Relaxed structures from a DFT study of an O vacancy near the interface of SiO2 on GaN(1-100)

They can include metastable forms and reference structures, such as a clean host or a free molecule. Learned potentials proposed many of the starting structures, and made any amorphous part.

A periodic cell (Ga80H4N80O69Si35, charge +1, net moment 1 μB), relaxed in r2SCAN:
268
Lattice="12.7344 0 0 0 10.3688 0 -0.7418 0.9081 25.2844" pbc="T T T"
N 10.884 4.745 0.416
Ga 10.873 2.776 0.605
N 4.559 4.765 0.642
Ga 10.916 7.975 0.638
Ga 1.37 8.097 0.601
N 10.823 9.93 0.629
N 1.451 10.115 0.583
N 7.715 4.595 0.682
N 1.359 4.781 0.692
Ga 7.721 8.005 0.672
Ga 1.304 2.854 0.752
N 4.578 9.85 0.823
Ga 7.691 2.688 0.91
Ga 4.517 7.902 0.871
N 7.662 9.982 0.864
Ga 4.521 2.892 0.973
Ga 12.486 0.267 1.508
Ga 9.33 5.377 1.542
Ga 12.449 5.47 1.488
N 12.443 2.211 1.62
Ga 2.917 5.473 1.615
N 9.323 7.327 1.605
N 12.531 7.421 1.581
Ga 2.974 0.232 1.689
Ga 9.312 0.209 1.709
N 2.926 2.201 1.668
N 9.345 2.155 1.693
Ga 6.191 5.385 1.661
N 6.165 7.311 1.691
N 2.861 7.398 1.701
Ga 6.098 0.197 1.79
N 6.043 2.151 1.789
Ga 12.461 2.838 3.449
N 2.946 4.787 3.436
N 9.326 4.772 3.406
N 12.479 4.8 3.353
Ga 12.507 8.016 3.432
N 12.5 9.978 3.37
Ga 2.924 2.838 3.536
Ga 9.332 2.819 3.505
N 6.132 4.762 3.487
Ga 2.912 8.014 3.529
Ga 6.141 7.975 3.531
Ga 9.326 7.968 3.459
N 9.322 9.926 3.505
N 2.938 9.97 3.499
Ga 6.113 2.819 3.609
N 6.119 9.927 3.581
Ga 1.322 0.241 4.378
Ga 7.74 0.208 4.441
Ga 10.93 0.221 4.38
N 1.318 2.199 4.381
N 4.503 2.179 4.449
N 7.736 2.169 4.422
N 10.911 2.178 4.409
Ga 1.323 5.427 4.355
Ga 4.528 5.422 4.405
Ga 7.75 5.406 4.394
Ga 10.917 5.422 4.355
N 1.325 7.375 4.421
N 4.52 7.367 4.42
N 7.744 7.35 4.415
N 10.93 7.37 4.38
Ga 4.518 0.222 4.459
Ga 1.337 2.827 6.233
Ga 10.908 2.823 6.243
N 1.343 4.781 6.193
N 4.54 4.778 6.234
N 7.742 4.769 6.224
N 10.915 4.778 6.196
Ga 10.933 8.001 6.236
N 1.346 9.965 6.21
N 10.928 9.955 6.214
Ga 4.53 2.826 6.279
Ga 7.74 2.816 6.265
Ga 1.347 8.01 6.263
Ga 4.528 8 6.275
Ga 7.74 7.996 6.261
N 7.736 9.948 6.261
N 4.526 9.95 6.268
N 2.928 2.181 7.142
Ga 2.933 5.42 7.144
N 6.14 2.179 7.155
N 9.326 2.179 7.175
N 12.491 2.181 7.15
Ga 6.148 5.412 7.156
Ga 9.336 5.409 7.158
Ga 12.496 5.417 7.153
N 2.933 7.372 7.199
N 6.131 7.362 7.165
N 9.345 7.361 7.152
N 12.511 7.369 7.202
Ga 2.928 10.595 7.166
Ga 6.132 10.591 7.164
Ga 9.34 10.592 7.156
Ga 12.504 10.595 7.16
Ga -0.242 2.823 8.985
Ga 2.945 2.823 8.972
Ga 6.151 2.826 8.994
Ga 9.323 2.82 9.023
N -0.235 4.779 8.988
N 2.941 4.78 8.968
N 6.157 4.778 8.989
N 9.338 4.77 8.993
Ga 6.13 8.001 9.012
Ga 9.356 8.003 8.99
N -0.221 9.953 8.986
N 2.942 9.956 8.988
N 6.131 9.951 8.98
N 9.338 9.958 8.982
Ga -0.196 8.005 9.062
Ga 2.942 8.011 9.064
N 1.353 2.163 9.855
N 4.551 2.171 9.861
N 7.725 2.197 9.95
N 10.915 2.186 9.935
Ga 1.357 5.442 9.911
Ga 4.545 5.426 9.88
Ga 7.756 5.392 9.941
N 7.752 7.344 9.859
N 10.938 7.353 9.948
Ga 1.364 10.567 9.938
Ga 4.537 10.579 9.91
Ga 7.724 10.61 9.877
Ga 10.93 10.596 9.911
Ga 10.915 5.399 9.953
N 4.537 7.376 9.979
N 1.386 7.386 10.076
Ga 1.369 2.856 11.636
Ga 7.769 8.02 11.649
Ga 4.544 2.831 11.665
N 1.355 4.819 11.716
N 4.553 4.789 11.68
N 4.524 9.945 11.726
N 10.939 9.94 11.722
N 7.715 9.965 11.672
Ga 7.704 2.821 11.818
Ga 10.93 2.835 11.778
N 7.781 4.763 11.8
N 10.9 4.782 11.799
Ga 4.569 8.011 11.85
Ga 10.951 7.991 11.774
N 1.377 9.919 11.758
Ga 1.405 8 12.02
N 2.943 2.209 12.516
N -0.173 2.133 12.603
N 9.328 2.134 12.642
N 6.246 7.321 12.611
Ga 9.318 10.57 12.597
N 6.082 2.127 12.721
Ga 2.976 5.401 12.661
Ga 6.139 5.366 12.657
N 9.318 7.408 12.652
Ga -0.211 10.534 12.693
Ga 6.127 10.533 12.667
Ga 2.953 10.598 12.722
Ga -0.221 5.356 12.751
Ga 9.34 5.427 12.815
N -0.248 7.31 12.905
N 3.097 7.36 13.111
H 9.358 2.409 13.627
Si 0.029 2.746 14.235
Si 2.886 2.844 14.162
O 2.875 4.431 14.158
O 5.982 4.397 14.187
O 6.094 9.527 14.191
O 9.164 9.762 14.194
H 2.883 10.252 14.196
Si 5.75 2.824 14.33
O -0.188 4.329 14.251
Si 6.377 7.955 14.259
Si 9.222 8.166 14.263
O -0.228 9.605 14.269
Si 12.154 8.063 14.514
O 9.505 5.029 14.589
O 1.498 2.274 14.772
O 4.266 2.334 14.82
O 5.214 7.07 14.95
Si 3.637 7.478 14.892
O 7.832 7.584 14.894
O 10.611 7.74 14.949
O 11.631 1.917 15.039
O 6.674 2.142 15.433
O 0.193 7.37 15.744
O 3.692 8.905 15.711
O 2.865 6.433 15.844
Si 9.4 4.713 16.164
O 7.94 4.124 16.493
Si 11.388 2.284 16.591
O 10.441 3.563 16.626
Si 7.286 2.704 16.812
O 8.248 1.474 17.155
O 0.081 2.649 17.24
O 9.623 5.891 17.252
Si 3.945 9.134 17.314
O 10.784 1.032 17.409
Si 0.15 7.566 17.364
Si 2.82 6.385 17.472
O 0.498 9.132 17.577
O 2.876 10.279 17.74
O 1.276 6.544 17.933
O 3.661 7.676 17.989
O 5.363 9.572 18
O 6.313 2.984 18.058
O 3.471 5.06 18.127
Si 9.378 1.112 18.206
O 11.523 7.305 18.168
Si 1.496 9.953 18.527
Si 10.162 6.564 18.612
Si 0.474 2.459 18.792
O 9.067 10.081 18.87
O 0.824 0.917 19.104
O 1.72 3.385 19.068
O 9.008 7.553 19.153
O 9.445 2.308 19.302
Si 3.146 4.005 19.32
Si 5.809 2.56 19.521
O 4.223 2.823 19.465
Si 5.712 9.838 19.587
O 12.003 2.963 19.727
O 1.88 8.961 19.732
O 6.124 1.013 19.803
O 10.494 5.636 19.926
Si 8.624 8.926 19.881
O 7.008 8.982 20.094
Si 10.634 2.456 20.395
O 4.388 9.568 20.508
O 6.501 3.389 20.744
O 3.084 4.721 20.762
O 10.914 0.975 20.943
Si 3.002 8.797 20.862
O 8.205 5.379 21.12
O 3.383 7.265 21.076
O 5.496 5.755 21.226
Si 9.806 5.125 21.305
O 9.514 9.117 21.252
O 10.141 3.547 21.474
Si 6.76 4.778 21.519
Si 3.902 5.843 21.536
O -0.557 9.153 21.797
Si 10.777 9.992 21.8
O 2.209 9.292 22.182
O 10.35 5.813 22.707
Si 0.711 9.431 22.794
O 3.523 5.627 23.123
O 0.604 11.038 23.104
O 6.815 4.68 23.152
O 10.584 10.542 23.315
O 5.381 11.037 23.819
O 8.177 11.168 23.817
O 8.27 6.68 23.971
Si 9.881 6.517 24.094
O 5.612 6.774 24.118
O 0.603 8.554 24.139
O 2.764 1.794 24.183
Si 6.926 5.864 24.236
Si 9.726 1.11 24.278
Si 1.1 1.551 24.324
Si 3.839 10.921 24.336
O 10.013 2.683 24.368
O 0.485 3.015 24.391
Si 4.032 6.516 24.36
O 10.461 7.974 24.357
H 6.971 8.744 24.442
Si 6.776 1.184 24.519
O 3.407 7.959 24.566
O 6.581 2.752 24.654
H 0.654 5.987 24.998

A periodic cell (Ga80H4N80O69Si35, charge +1, net moment 1 μB), relaxed in r2SCAN:
268
Lattice="12.7344 0 0 0 10.3688 0 -0.7418 0.9081 25.2844" pbc="T T T"
N 10.899 4.73 0.41
Ga 10.906 2.763 0.595
N 4.582 4.781 0.607
Ga 10.932 7.958 0.635
Ga 1.384 8.061 0.597
N 10.84 9.915 0.629
N 1.458 10.074 0.584
Ga 1.358 2.838 0.721
N 7.724 4.615 0.684
N 1.386 4.774 0.675
Ga 7.738 8.015 0.671
Ga 4.598 2.817 0.787
Ga 4.544 7.986 0.817
N 4.594 9.961 0.854
N 7.684 9.996 0.882
Ga 7.734 2.718 0.951
Ga 12.499 0.256 1.508
Ga 9.345 5.379 1.539
Ga 12.473 5.453 1.478
N 2.974 2.22 1.645
N 12.488 2.202 1.595
Ga 6.18 5.405 1.647
Ga 2.964 5.467 1.591
N 9.337 7.329 1.605
N 12.546 7.404 1.58
Ga 9.344 0.214 1.719
Ga 2.946 0.269 1.718
N 9.392 2.159 1.703
N 2.907 7.414 1.671
N 6.165 7.352 1.674
N 6.098 2.184 1.819
Ga 6.157 0.244 1.86
N 12.499 4.796 3.345
Ga 12.495 2.836 3.432
N 2.968 4.803 3.422
N 9.345 4.777 3.404
Ga 12.525 8.014 3.427
N 12.519 9.977 3.37
Ga 9.363 2.826 3.514
Ga 2.965 2.854 3.502
N 6.149 4.792 3.482
Ga 2.934 8.015 3.51
Ga 6.156 7.982 3.528
Ga 9.345 7.973 3.459
N 9.342 9.931 3.513
N 2.954 9.975 3.504
Ga 6.133 2.851 3.614
N 6.141 9.934 3.613
Ga 1.345 5.429 4.342
Ga 10.939 5.424 4.349
Ga 1.339 0.249 4.382
Ga 10.953 0.225 4.384
N 1.354 2.206 4.364
N 4.526 2.193 4.447
N 7.762 2.183 4.428
N 10.946 2.182 4.406
Ga 4.543 5.436 4.402
Ga 7.769 5.418 4.39
N 1.348 7.379 4.409
N 4.535 7.38 4.417
N 7.761 7.361 4.412
N 10.949 7.373 4.378
Ga 4.531 0.238 4.467
Ga 7.767 0.223 4.46
Ga 1.359 2.834 6.219
Ga 10.931 2.829 6.24
N 1.36 4.788 6.183
N 4.555 4.789 6.23
N 7.758 4.779 6.222
N 10.932 4.784 6.192
Ga 10.95 8.006 6.234
N 1.361 9.97 6.21
N 10.945 9.96 6.216
Ga 4.546 2.837 6.277
Ga 7.76 2.827 6.268
Ga 1.365 8.014 6.255
Ga 4.542 8.01 6.272
Ga 7.755 8.004 6.26
N 4.539 9.961 6.272
N 7.754 9.956 6.271
N 2.944 2.19 7.139
N 12.514 2.188 7.145
Ga 2.947 5.428 7.139
Ga 12.513 5.423 7.147
N 6.157 2.189 7.154
N 9.348 2.187 7.174
Ga 6.162 5.421 7.152
Ga 9.352 5.417 7.155
N -0.205 7.375 7.197
N 2.948 7.379 7.196
N 6.145 7.371 7.161
N 9.361 7.368 7.15
Ga 2.941 10.604 7.167
Ga 6.146 10.601 7.166
Ga 9.359 10.6 7.161
Ga 12.521 10.601 7.161
Ga -0.228 2.83 8.98
Ga 2.956 2.831 8.969
Ga 6.163 2.834 8.992
Ga 9.338 2.828 9.022
N -0.223 4.786 8.983
N 2.951 4.788 8.964
N 6.168 4.786 8.985
N 9.35 4.778 8.99
Ga 6.14 8.009 9.009
Ga 9.368 8.01 8.989
N -0.209 9.959 8.986
N 2.952 9.963 8.988
N 6.142 9.959 8.98
N 9.351 9.965 8.985
Ga -0.183 8.011 9.059
Ga 2.952 8.019 9.061
N 1.365 2.17 9.854
N 4.562 2.178 9.858
N 7.737 2.204 9.947
N 10.93 2.193 9.934
Ga 1.367 5.449 9.908
Ga 4.555 5.434 9.875
Ga 7.767 5.399 9.937
Ga 10.928 5.406 9.95
N 7.762 7.352 9.856
N 10.95 7.36 9.946
Ga 1.375 10.575 9.939
Ga 4.547 10.587 9.909
Ga 7.735 10.617 9.877
Ga 10.943 10.602 9.912
N 4.547 7.384 9.976
N 1.397 7.393 10.075
Ga 1.376 2.863 11.635
Ga 7.774 8.027 11.646
Ga 4.55 2.839 11.662
N 1.361 4.826 11.714
N 4.56 4.796 11.675
N 10.947 9.946 11.723
N 4.53 9.952 11.725
N 7.722 9.972 11.672
Ga 7.712 2.828 11.814
Ga 10.939 2.842 11.777
N 7.787 4.769 11.794
N 10.907 4.789 11.797
Ga 4.574 8.018 11.847
Ga 10.958 7.998 11.773
N 1.384 9.926 11.758
Ga 1.411 8.007 12.019
N 2.949 2.218 12.515
N -0.165 2.141 12.607
N 9.336 2.141 12.64
N 6.25 7.327 12.608
N 9.322 7.414 12.649
Ga 9.325 10.576 12.596
N 6.088 2.134 12.716
Ga 2.983 5.408 12.656
Ga 6.146 5.372 12.652
Ga -0.205 10.541 12.694
Ga 6.133 10.54 12.666
Ga 2.959 10.607 12.72
Ga -0.215 5.363 12.75
Ga 9.345 5.433 12.809
N -0.243 7.317 12.907
N 3.1 7.366 13.107
H 9.365 2.418 13.624
Si 0.035 2.754 14.239
Si 2.893 2.855 14.161
O 2.884 4.442 14.155
O 5.991 4.403 14.182
O 6.095 9.532 14.189
O 9.165 9.767 14.192
H 2.887 10.267 14.196
Si 5.757 2.83 14.324
O -0.186 4.336 14.252
Si 6.376 7.96 14.257
Si 9.222 8.172 14.259
O -0.227 9.612 14.27
Si 12.154 8.071 14.515
O 9.492 5.024 14.582
O 1.506 2.288 14.775
O 4.273 2.344 14.817
O 5.212 7.074 14.947
Si 3.635 7.483 14.89
O 7.833 7.589 14.891
O 10.61 7.744 14.944
O 11.643 1.922 15.047
O 6.679 2.142 15.423
O 3.689 8.914 15.7
O 2.853 6.447 15.845
O 0.18 7.384 15.755
Si 9.385 4.711 16.157
O 7.926 4.127 16.496
Si 11.384 2.292 16.596
O 10.42 3.556 16.619
Si 7.281 2.7 16.808
O 8.248 1.472 17.143
O 9.618 5.889 17.24
O 0.067 2.686 17.253
Si 3.917 9.155 17.304
O 10.786 1.038 17.417
Si 0.12 7.587 17.374
Si 2.797 6.409 17.475
O 0.442 9.159 17.585
O 2.832 10.293 17.705
O 1.257 6.577 17.941
O 3.643 7.699 17.985
O 5.321 9.614 18.003
O 6.303 2.97 18.052
O 3.438 5.082 18.136
Si 9.368 1.09 18.197
O 11.495 7.31 18.18
Si 1.463 9.981 18.513
Si 10.136 6.553 18.611
Si 0.45 2.492 18.807
O 9.053 10.042 18.827
O 0.822 0.954 19.101
O 1.667 3.447 19.122
O 8.96 7.522 19.145
O 9.412 2.263 19.319
Si 3.123 4.022 19.326
O 4.177 2.813 19.409
Si 5.766 2.57 19.509
Si 5.668 9.858 19.593
O 11.959 2.952 19.737
O 1.848 8.994 19.718
O 6.088 1.031 19.83
O 10.468 5.617 19.92
Si 8.579 8.908 19.851
O 6.966 8.989 20.069
Si 10.603 2.42 20.407
O 4.347 9.586 20.519
O 6.42 3.435 20.729
O 3.136 4.713 20.781
Si 2.951 8.823 20.863
O 10.901 0.938 20.953
O 3.323 7.281 21.033
O 8.191 5.367 21.136
O 5.501 5.843 21.21
O 9.455 9.098 21.227
Si 9.791 5.103 21.305
O 10.106 3.52 21.478
Si 6.723 4.813 21.51
Si 3.905 5.893 21.521
O -0.631 9.05 21.781
Si 10.732 9.94 21.785
O 2.134 9.293 22.178
O 10.36 5.787 22.701
Si 0.628 9.359 22.784
O 6.742 4.697 23.144
O 3.536 5.705 23.112
O 0.369 10.947 23.116
O 10.527 10.464 23.304
O 8.19 11.157 23.813
O 2.641 1.335 23.864
O 5.373 11.141 23.869
O 8.283 6.649 23.951
Si 9.893 6.494 24.087
O 5.641 6.827 24.128
O 0.587 8.486 24.139
Si 6.922 5.87 24.234
Si 9.745 1.082 24.273
Si 1.029 1.419 24.282
O 10.07 2.648 24.361
O 0.627 2.955 24.373
Si 4.054 6.587 24.351
O 10.465 7.952 24.357
H 7.012 8.782 24.437
Si 6.832 1.211 24.548
O 3.465 8.059 24.515
Si 4.028 1.268 24.609
O 6.704 2.784 24.674
H 0.674 5.996 24.985

A periodic cell (Ga80H4N80O69Si35, charge +2), relaxed in r2SCAN:
268
Lattice="12.7344 0 0 0 10.3688 0 -0.7418 0.9081 25.2844" pbc="T T T"
N 10.846 4.713 0.4
Ga 10.83 2.735 0.562
N 4.489 4.861 0.603
Ga 10.914 7.944 0.643
Ga 7.733 7.989 0.646
Ga 1.367 8.12 0.589
N 1.503 10.138 0.58
N 5.805 1.834 0.743
Ga 7.67 2.625 0.66
Ga 1.243 2.866 0.736
N 7.643 4.548 0.654
N 1.331 4.793 0.678
N 10.878 9.894 0.654
Ga 4.344 3.001 0.82
Ga 4.504 7.968 0.808
N 7.742 9.977 0.84
N 4.594 9.867 0.875
Ga 12.515 0.268 1.506
Ga 9.295 5.339 1.516
Ga 12.419 5.464 1.476
N 12.404 2.21 1.613
Ga 6.15 5.407 1.606
Ga 2.87 5.532 1.607
N 9.307 7.296 1.593
N 12.534 7.414 1.576
Ga 9.364 0.213 1.706
Ga 2.972 0.264 1.733
N 2.875 2.242 1.683
N 9.267 2.158 1.676
N 6.147 7.339 1.668
N 2.865 7.446 1.686
Ga 6.184 0.105 1.81
N 12.469 4.803 3.344
Ga 12.449 2.843 3.441
N 2.929 4.823 3.423
N 6.115 4.772 3.445
N 9.314 4.777 3.39
Ga 9.33 7.965 3.442
Ga 12.507 8.023 3.424
N 12.518 9.985 3.371
Ga 9.332 2.832 3.467
Ga 2.892 2.882 3.519
Ga 2.905 8.033 3.52
Ga 6.138 7.974 3.516
N 9.336 9.927 3.502
N 2.944 9.991 3.522
N 6.143 9.964 3.595
Ga 6.127 2.929 3.839
Ga 10.913 5.428 4.347
Ga 10.944 0.224 4.382
Ga 1.319 0.256 4.396
N 1.312 2.214 4.381
N 4.505 2.193 4.398
N 7.738 2.171 4.402
N 10.895 2.183 4.395
Ga 1.303 5.445 4.355
Ga 7.767 5.432 4.38
Ga 4.492 5.458 4.398
N 1.326 7.39 4.415
N 4.522 7.393 4.411
N 7.737 7.366 4.404
N 10.927 7.375 4.37
Ga 4.519 0.228 4.465
Ga 7.776 0.204 4.457
Ga 1.328 2.841 6.234
Ga 10.911 2.831 6.234
N 1.341 4.793 6.187
N 4.54 4.789 6.212
N 7.737 4.778 6.203
N 10.912 4.786 6.185
Ga 10.936 8.008 6.232
N 1.349 9.975 6.217
N 10.934 9.961 6.211
Ga 4.518 2.843 6.3
Ga 7.759 2.832 6.298
Ga 1.346 8.02 6.265
Ga 4.529 8.015 6.28
Ga 7.742 8.004 6.266
N 4.535 9.968 6.264
N 7.744 9.958 6.264
N 2.927 2.189 7.129
N 6.14 2.192 7.139
N 12.488 2.189 7.146
Ga 2.927 5.434 7.144
N 9.346 7.368 7.146
N 9.333 2.183 7.17
Ga 6.146 5.426 7.154
Ga 9.34 5.42 7.157
Ga 12.492 5.427 7.155
N 2.937 7.383 7.193
N 6.132 7.373 7.159
N 12.511 7.377 7.197
Ga 2.928 10.6 7.173
Ga 6.138 10.598 7.172
Ga 9.353 10.593 7.166
Ga 12.506 10.602 7.17
Ga -0.241 2.831 8.988
Ga 2.947 2.831 8.977
Ga 6.153 2.835 9
Ga 9.33 2.829 9.032
N -0.234 4.786 8.983
N 2.945 4.787 8.959
N 6.159 4.786 8.977
N 9.339 4.777 8.984
Ga 6.132 8.008 9.019
Ga 9.362 8.008 8.995
N -0.217 9.959 8.988
N 2.947 9.963 8.987
N 6.136 9.959 8.978
N 9.344 9.963 8.983
Ga -0.193 8.011 9.067
Ga 2.944 8.018 9.07
N 1.357 2.169 9.849
N 4.554 2.177 9.855
N 7.727 2.203 9.943
N 10.918 2.192 9.934
Ga 1.358 5.449 9.912
Ga 4.547 5.434 9.882
Ga 7.758 5.399 9.942
N 7.755 7.35 9.855
N 10.941 7.359 9.948
Ga 1.368 10.572 9.946
Ga 4.541 10.584 9.917
Ga 7.73 10.615 9.883
Ga 10.936 10.601 9.92
Ga 10.918 5.406 9.956
N 4.54 7.382 9.977
N 1.389 7.393 10.074
Ga 1.375 2.862 11.638
Ga 4.55 2.835 11.669
N 1.36 4.824 11.712
N 4.558 4.793 11.675
Ga 7.775 8.025 11.651
N 4.529 9.948 11.726
N 10.945 9.945 11.726
N 7.721 9.97 11.672
Ga 7.707 2.825 11.822
Ga 10.935 2.842 11.784
N 7.783 4.767 11.791
N 10.903 4.788 11.796
Ga 10.959 7.997 11.783
N 1.383 9.924 11.76
Ga 4.572 8.014 11.859
Ga 1.412 8.007 12.034
N 2.948 2.213 12.513
N -0.167 2.139 12.6
N 9.332 2.139 12.641
N 6.252 7.323 12.607
Ga 9.323 10.574 12.603
N 6.087 2.128 12.717
Ga 2.981 5.406 12.663
Ga 6.144 5.369 12.659
N 9.323 7.413 12.65
Ga -0.206 10.54 12.701
Ga 6.133 10.535 12.671
Ga 2.958 10.604 12.727
Ga -0.216 5.365 12.751
Ga 9.341 5.435 12.813
N -0.241 7.316 12.912
N 3.102 7.361 13.115
H 9.361 2.415 13.626
Si 0.035 2.755 14.235
Si 2.894 2.849 14.163
O -0.179 4.338 14.247
O 2.884 4.436 14.157
O 5.994 4.393 14.182
O 6.099 9.524 14.189
O 9.166 9.764 14.196
H 2.889 10.254 14.2
Si 5.76 2.822 14.333
Si 6.382 7.953 14.26
Si 9.227 8.168 14.266
O -0.222 9.611 14.273
Si 12.161 8.07 14.529
O 9.485 5.039 14.584
O 1.503 2.278 14.767
O 4.274 2.335 14.816
O 5.223 7.056 14.942
Si 3.649 7.474 14.905
O 7.838 7.583 14.893
O 10.616 7.741 14.948
O 11.629 1.935 15.033
O 6.685 2.133 15.429
O 3.723 8.908 15.706
O 0.195 7.389 15.767
O 2.877 6.438 15.867
Si 9.376 4.729 16.161
O 7.923 4.126 16.493
Si 11.389 2.324 16.581
O 10.418 3.581 16.616
Si 7.298 2.692 16.812
O 8.273 1.469 17.15
O 0.078 2.737 17.21
O 9.603 5.91 17.246
Si 3.964 9.157 17.31
O 10.818 1.071 17.419
Si 0.152 7.582 17.39
Si 2.829 6.41 17.5
O 0.487 9.152 17.605
O 2.885 10.305 17.701
O 1.287 6.572 17.957
O 3.662 7.712 17.998
O 5.384 9.583 18.006
O 6.33 2.957 18.063
Si 9.404 1.109 18.203
O 3.49 5.099 18.175
O 11.528 7.282 18.193
Si 1.504 10.014 18.501
Si 10.154 6.55 18.617
Si 0.459 2.532 18.763
O 9.14 10.058 18.848
O 0.842 0.996 19.041
O 1.667 3.497 19.083
O 9.019 7.542 19.187
O 9.43 2.276 19.332
O 4.159 2.741 19.331
Si 3.147 3.988 19.31
Si 5.749 2.534 19.494
Si 5.747 9.819 19.596
O 11.971 2.995 19.697
O 6.096 1.008 19.839
O 1.89 9.087 19.75
O 10.438 5.589 19.922
Si 8.688 8.938 19.893
O 7.075 9.02 20.112
Si 10.638 2.45 20.398
O 4.453 9.461 20.523
O 6.345 3.421 20.733
O 3.208 4.586 20.81
Si 3.024 8.756 20.819
O 3.259 7.173 20.866
O 10.977 0.989 20.966
O 8.161 5.31 21.201
O 5.497 5.87 21.2
O 9.614 9.125 21.25
Si 9.773 5.085 21.312
O 10.134 3.518 21.496
Si 6.67 4.788 21.514
Si 3.892 5.857 21.472
O -0.421 9.182 21.756
Si 10.895 9.984 21.788
O 2.316 9.162 22.214
O 10.332 5.794 22.701
Si 0.826 9.415 22.788
O 3.499 5.743 23.074
O 0.857 11.032 23.099
O 6.581 4.683 23.162
O 10.804 10.495 23.338
O 8.358 10.853 23.792
O 5.477 0.916 23.916
O 8.224 6.614 23.943
Si 9.843 6.488 24.077
O 0.602 8.563 24.14
Si 6.844 5.873 24.21
O 5.585 6.862 24.153
Si 9.861 1.011 24.268
Si 1.209 1.575 24.337
O 2.882 1.962 24.27
Si 3.991 6.63 24.31
O 10.149 2.583 24.362
O 7.363 2.685 24.434
O 0.543 3.019 24.379
O 10.409 7.946 24.357
H 6.939 8.76 24.416
Si 7.037 1.133 24.451
O 3.397 8.083 24.505
Si 4.293 1.468 24.869
H 0.621 6.007 24.986
